Relaxed structures from a DFT study of H2 adsorbed on θ-TaN(0001), with a full layer of NH in the places of the next N

They can include metastable forms and reference structures, such as a clean host or a free molecule. Learned potentials proposed many of the starting structures, and made any amorphous part.

A slab (H14N48Ta48), relaxed in r2SCAN+rVV10 with the first 36 atoms held:
110
Lattice="10.1499 0 0 -5.0749 8.79 0 0 0 28" pbc="T T F"
Ta 0 0 5
Ta 5.075 0 5
Ta 2.537 1.465 5
Ta 7.612 1.465 5
Ta 0 2.93 5
Ta 5.075 2.93 5
Ta -2.537 4.395 5
Ta 2.537 4.395 5
Ta 0 5.86 5
Ta 5.075 5.86 5
Ta -2.537 7.325 5
Ta 2.537 7.325 5
N 3.383 0 6.44
N 8.458 0 6.44
N 0.846 1.465 6.44
N 5.921 1.465 6.44
N -1.692 2.93 6.44
N 3.383 2.93 6.44
N 0.846 4.395 6.44
N 5.921 4.395 6.44
N -1.692 5.86 6.44
N 3.383 5.86 6.44
N -4.229 7.325 6.44
N 0.846 7.325 6.44
Ta 0 0 7.88
Ta 5.075 0 7.88
Ta 2.537 1.465 7.88
Ta 7.612 1.465 7.88
Ta 0 2.93 7.88
Ta 5.075 2.93 7.88
Ta -2.537 4.395 7.88
Ta 2.537 4.395 7.88
Ta 0 5.86 7.88
Ta 5.075 5.86 7.88
Ta -2.537 7.325 7.88
Ta 2.537 7.325 7.88
N 3.383 -0.001 9.313
N 8.458 -0.001 9.313
N 0.845 1.464 9.313
N 5.92 1.464 9.313
N -1.692 2.929 9.313
N 3.383 2.929 9.313
N 0.845 4.394 9.313
N 5.92 4.395 9.313
N -1.692 5.86 9.313
N 3.383 5.859 9.313
N -4.229 7.324 9.313
N 0.846 7.324 9.313
Ta 2.536 1.463 10.77
Ta 7.611 1.464 10.77
Ta -0.001 2.929 10.77
Ta 5.074 2.929 10.77
Ta 2.537 4.394 10.77
Ta 7.611 4.394 10.77
Ta -0.001 5.859 10.77
Ta 5.074 5.859 10.771
Ta -2.538 7.323 10.77
Ta 2.537 7.324 10.77
Ta -0.001 8.789 10.77
Ta 5.074 8.788 10.77
N 8.457 -0.001 12.175
N 0.845 1.464 12.175
N 5.92 1.464 12.175
N 3.382 2.929 12.175
N 8.458 2.929 12.175
N 0.845 4.394 12.175
N 5.92 4.395 12.176
N -1.692 5.859 12.175
N 3.383 5.859 12.176
N 0.845 7.324 12.175
N 5.92 7.324 12.176
N -1.692 8.789 12.175
Ta 2.536 1.462 13.638
Ta 7.611 1.464 13.637
Ta -0.001 2.928 13.637
Ta 5.073 2.928 13.637
Ta 2.537 4.392 13.637
Ta 7.611 4.394 13.637
Ta 0 5.858 13.638
Ta 5.074 5.858 13.644
Ta -2.538 7.322 13.637
Ta 2.537 7.324 13.637
Ta -0.001 8.788 13.637
Ta 5.073 8.788 13.637
N 3.384 0.001 14.871
N 8.458 0.002 14.871
N 0.846 1.466 14.871
N 5.921 1.466 14.871
N -1.691 2.931 14.871
N 3.383 2.93 14.871
N 0.846 4.396 14.871
N 5.923 4.392 14.873
N -1.69 5.861 14.871
N 3.379 5.861 14.873
N -4.226 7.33 14.873
N 0.847 7.326 14.871
H 3.388 0.007 15.883
H 8.462 0.007 15.882
H 0.85 1.473 15.883
H 5.925 1.471 15.883
H -1.687 2.936 15.883
H 3.387 2.937 15.882
H 0.849 4.401 15.883
H 5.943 4.37 15.883
H -1.688 5.866 15.882
H 3.352 5.867 15.883
H 0.849 7.332 15.883
H -4.208 7.362 15.883
H 5.086 5.859 17.34
H 5.088 5.854 18.085

A slab (H14N48Ta48), relaxed in r2SCAN+rVV10 with the first 36 atoms held:
110
Lattice="10.1499 0 0 -5.0749 8.79 0 0 0 28" pbc="T T F"
Ta 0 0 5
Ta 5.075 0 5
Ta 2.537 1.465 5
Ta 7.612 1.465 5
Ta 0 2.93 5
Ta 5.075 2.93 5
Ta -2.537 4.395 5
Ta 2.537 4.395 5
Ta 0 5.86 5
Ta 5.075 5.86 5
Ta -2.537 7.325 5
Ta 2.537 7.325 5
N 3.383 0 6.44
N 8.458 0 6.44
N 0.846 1.465 6.44
N 5.921 1.465 6.44
N -1.692 2.93 6.44
N 3.383 2.93 6.44
N 0.846 4.395 6.44
N 5.921 4.395 6.44
N -1.692 5.86 6.44
N 3.383 5.86 6.44
N -4.229 7.325 6.44
N 0.846 7.325 6.44
Ta 0 0 7.88
Ta 5.075 0 7.88
Ta 2.537 1.465 7.88
Ta 7.612 1.465 7.88
Ta 0 2.93 7.88
Ta 5.075 2.93 7.88
Ta -2.537 4.395 7.88
Ta 2.537 4.395 7.88
Ta 0 5.86 7.88
Ta 5.075 5.86 7.88
Ta -2.537 7.325 7.88
Ta 2.537 7.325 7.88
N 3.383 -0.001 9.313
N 8.458 0 9.313
N 0.845 1.464 9.313
N 5.92 1.465 9.313
N -1.692 2.929 9.313
N 3.383 2.929 9.313
N 0.845 4.394 9.313
N 5.92 4.395 9.313
N -1.692 5.86 9.313
N 3.383 5.859 9.313
N -4.229 7.324 9.313
N 0.845 7.324 9.313
Ta 2.536 1.463 10.77
Ta 7.611 1.464 10.77
Ta -0.001 2.929 10.77
Ta 5.074 2.929 10.77
Ta 2.537 4.394 10.77
Ta 7.612 4.394 10.77
Ta -0.001 5.859 10.77
Ta 5.074 5.858 10.77
Ta -2.538 7.323 10.77
Ta 2.537 7.324 10.77
Ta -0.001 8.789 10.77
Ta 5.074 8.788 10.77
N 8.457 0 12.175
N 0.845 1.464 12.175
N 5.92 1.465 12.175
N -1.692 2.929 12.175
N 3.382 2.929 12.176
N 0.846 4.394 12.175
N 5.921 4.394 12.176
N -1.692 5.859 12.175
N 3.382 5.859 12.176
N 0.845 7.324 12.175
N 5.92 7.323 12.175
N -1.692 8.789 12.175
Ta 2.535 1.462 13.636
Ta 7.611 1.464 13.638
Ta 0 2.928 13.638
Ta 5.073 2.929 13.639
Ta 2.537 4.393 13.639
Ta 7.612 4.393 13.636
Ta 0 5.858 13.638
Ta 5.073 5.857 13.639
Ta -2.539 7.322 13.638
Ta 2.536 7.324 13.636
Ta -0.002 8.789 13.638
Ta 5.073 8.787 13.638
N 3.383 0 14.871
N 8.458 0.001 14.871
N 0.846 1.465 14.871
N 5.921 1.466 14.872
N -1.691 2.931 14.871
N 3.382 2.928 14.871
N 0.846 4.396 14.872
N 5.924 4.396 14.872
N -1.691 5.861 14.871
N 3.382 5.864 14.871
N -4.229 7.326 14.872
N 0.846 7.326 14.871
H 3.386 0.006 15.883
H 8.461 0.007 15.883
H 0.85 1.471 15.883
H 5.925 1.471 15.884
H -1.687 2.937 15.883
H 3.372 2.911 15.882
H 0.849 4.401 15.884
H 5.952 4.402 15.883
H -1.687 5.866 15.883
H 3.372 5.892 15.882
H -4.225 7.332 15.884
H 0.85 7.333 15.883
H 4.201 4.404 17.44
H 4.184 4.405 18.184

A slab (H14N48Ta48), relaxed in rev-vdW-DF2 with the first 36 atoms held:
110
Lattice="10.1844 0 0 -5.0922 8.8199 0 0 0 28.0952" pbc="T T F"
Ta 0 0 5.017
Ta 5.092 0 5.017
Ta 2.546 1.47 5.017
Ta 7.638 1.47 5.017
Ta 0 2.94 5.017
Ta 5.092 2.94 5.017
Ta -2.546 4.41 5.017
Ta 2.546 4.41 5.017
Ta 0 5.88 5.017
Ta 5.092 5.88 5.017
Ta -2.546 7.35 5.017
Ta 2.546 7.35 5.017
N 3.394 0 6.462
N 8.487 0 6.462
N 0.849 1.47 6.462
N 5.941 1.47 6.462
N -1.698 2.94 6.462
N 3.395 2.94 6.462
N 0.849 4.41 6.462
N 5.941 4.41 6.462
N -1.698 5.88 6.462
N 3.394 5.88 6.462
N -4.243 7.35 6.462
N 0.849 7.35 6.462
Ta 0 0 7.907
Ta 5.092 0 7.907
Ta 2.546 1.47 7.907
Ta 7.638 1.47 7.907
Ta 0 2.94 7.907
Ta 5.092 2.94 7.907
Ta -2.546 4.41 7.907
Ta 2.546 4.41 7.907
Ta 0 5.88 7.907
Ta 5.092 5.88 7.907
Ta -2.546 7.35 7.907
Ta 2.546 7.35 7.907
N 3.395 0 9.345
N 8.487 0 9.345
N 0.848 1.47 9.345
N 5.941 1.47 9.345
N -1.698 2.94 9.345
N 3.395 2.94 9.345
N 0.849 4.41 9.345
N 5.941 4.41 9.345
N -1.697 5.88 9.345
N 3.395 5.88 9.345
N -4.244 7.35 9.345
N 0.849 7.35 9.345
Ta 10.184 -0.001 10.806
Ta 2.546 1.469 10.806
Ta 7.638 1.469 10.806
Ta -0.001 2.939 10.806
Ta 5.092 2.939 10.806
Ta -2.546 4.409 10.807
Ta 2.546 4.409 10.806
Ta -0.001 5.879 10.806
Ta 5.092 5.879 10.806
Ta -2.547 7.349 10.806
Ta 2.546 7.349 10.806
Ta -0.001 8.819 10.806
N 3.395 0 12.215
N 8.487 0 12.215
N 0.849 1.47 12.215
N 5.941 1.47 12.215
N -1.698 2.94 12.217
N 3.395 2.94 12.215
N 0.849 4.41 12.215
N 5.942 4.41 12.217
N -1.698 5.88 12.216
N 3.395 5.88 12.215
N 0.849 7.35 12.215
N -4.244 7.35 12.215
Ta 10.184 0 13.682
Ta 2.546 1.469 13.682
Ta 7.637 1.469 13.681
Ta 0 2.94 13.681
Ta 5.092 2.938 13.681
Ta -2.546 4.409 13.687
Ta 2.546 4.409 13.682
Ta 0 5.878 13.681
Ta 5.092 5.879 13.681
Ta -2.547 7.349 13.681
Ta 2.546 7.349 13.682
Ta -0.001 8.818 13.682
N 3.396 0.001 14.922
N 8.488 0.001 14.922
N 0.849 1.471 14.922
N 5.941 1.47 14.922
N -1.695 2.938 14.923
N 3.395 2.941 14.922
N 0.85 4.411 14.921
N 5.938 4.411 14.923
N -1.695 5.885 14.923
N 3.396 5.881 14.922
N -4.243 7.352 14.922
N 0.849 7.351 14.922
H 3.398 0.007 15.944
H 8.491 0.006 15.943
H 0.853 1.476 15.943
H 5.944 1.475 15.943
H -1.68 2.921 15.943
H 3.398 2.946 15.943
H 0.853 4.416 15.943
H 5.918 4.416 15.944
H -1.68 5.911 15.943
H 3.398 5.886 15.944
H -4.241 7.357 15.943
H 0.853 7.356 15.944
H -2.515 4.413 17.547
H -2.512 4.411 18.299

A slab (H14N48Ta48), relaxed in vdW-DF2 with the first 36 atoms held:
110
Lattice="10.427 0 0 -5.2135 9.03 0 0 0 28.7644" pbc="T T F"
Ta 0 0 5.137
Ta 5.214 0 5.137
Ta 2.606 1.505 5.137
Ta 7.82 1.505 5.137
Ta 0 3.01 5.137
Ta 5.214 3.01 5.137
Ta -2.606 4.515 5.137
Ta 2.606 4.515 5.137
Ta 0 6.02 5.137
Ta 5.213 6.02 5.137
Ta -2.606 7.525 5.137
Ta 2.606 7.525 5.137
N 3.475 0 6.616
N 8.689 0 6.616
N 0.869 1.505 6.616
N 6.083 1.505 6.616
N -1.738 3.01 6.616
N 3.475 3.01 6.616
N 0.869 4.515 6.616
N 6.083 4.515 6.616
N -1.738 6.02 6.616
N 3.475 6.02 6.616
N -4.345 7.525 6.616
N 0.869 7.525 6.616
Ta 0 0 8.095
Ta 5.214 0 8.095
Ta 2.606 1.505 8.095
Ta 7.82 1.505 8.095
Ta 0 3.01 8.095
Ta 5.214 3.01 8.095
Ta -2.606 4.515 8.095
Ta 2.606 4.515 8.095
Ta 0 6.02 8.095
Ta 5.213 6.02 8.095
Ta -2.606 7.525 8.095
Ta 2.606 7.525 8.095
N 3.475 -0.001 9.566
N 8.689 -0.001 9.566
N 0.869 1.504 9.566
N 6.082 1.504 9.566
N -1.738 3.01 9.566
N 3.475 3.01 9.566
N 0.869 4.514 9.566
N 6.082 4.514 9.566
N -1.738 6.019 9.566
N 3.475 6.019 9.566
N -4.345 7.525 9.566
N 0.869 7.524 9.566
Ta 2.606 1.504 11.065
Ta 7.819 1.504 11.065
Ta -0.001 3.009 11.065
Ta 5.213 3.009 11.065
Ta 2.606 4.514 11.065
Ta 7.819 4.514 11.066
Ta -0.001 6.019 11.065
Ta 5.213 6.019 11.065
Ta -2.608 7.524 11.065
Ta 2.606 7.524 11.065
Ta -0.001 9.029 11.065
Ta 5.213 9.029 11.065
N 3.475 -0.001 12.506
N 8.688 -0.001 12.506
N 0.868 1.504 12.506
N 6.082 1.504 12.506
N 3.475 3.009 12.506
N 8.688 3.01 12.507
N 0.869 4.514 12.506
N 6.082 4.514 12.507
N -1.739 6.019 12.507
N 3.475 6.019 12.506
N -4.345 7.525 12.506
N 0.868 7.524 12.506
Ta 10.426 -0.001 14.01
Ta 2.606 1.503 14.01
Ta 7.819 1.504 14.01
Ta -0.001 3.009 14.01
Ta 5.213 3.008 14.009
Ta 2.606 4.514 14.01
Ta 7.819 4.513 14.014
Ta -0.001 6.018 14.01
Ta 5.213 6.019 14.009
Ta -2.608 7.523 14.01
Ta 2.606 7.524 14.01
Ta -0.001 9.028 14.01
N 3.476 0.001 15.26
N 8.689 0.001 15.26
N 0.869 1.506 15.26
N 6.082 1.505 15.26
N -1.736 3.008 15.261
N 3.476 3.011 15.26
N 0.87 4.516 15.26
N 6.079 4.516 15.261
N -1.736 6.023 15.261
N 3.476 6.021 15.26
N -4.345 7.526 15.26
N 0.869 7.526 15.26
H 3.478 0.004 16.277
H 8.691 0.003 16.277
H 0.871 1.508 16.277
H 6.084 1.508 16.277
H -1.725 2.995 16.277
H 3.477 3.014 16.277
H 0.872 4.518 16.277
H 6.061 4.519 16.277
H -1.726 6.041 16.278
H 3.478 6.024 16.277
H -4.343 7.529 16.277
H 0.871 7.529 16.277
H 7.773 4.494 17.906
H 7.752 4.489 18.643
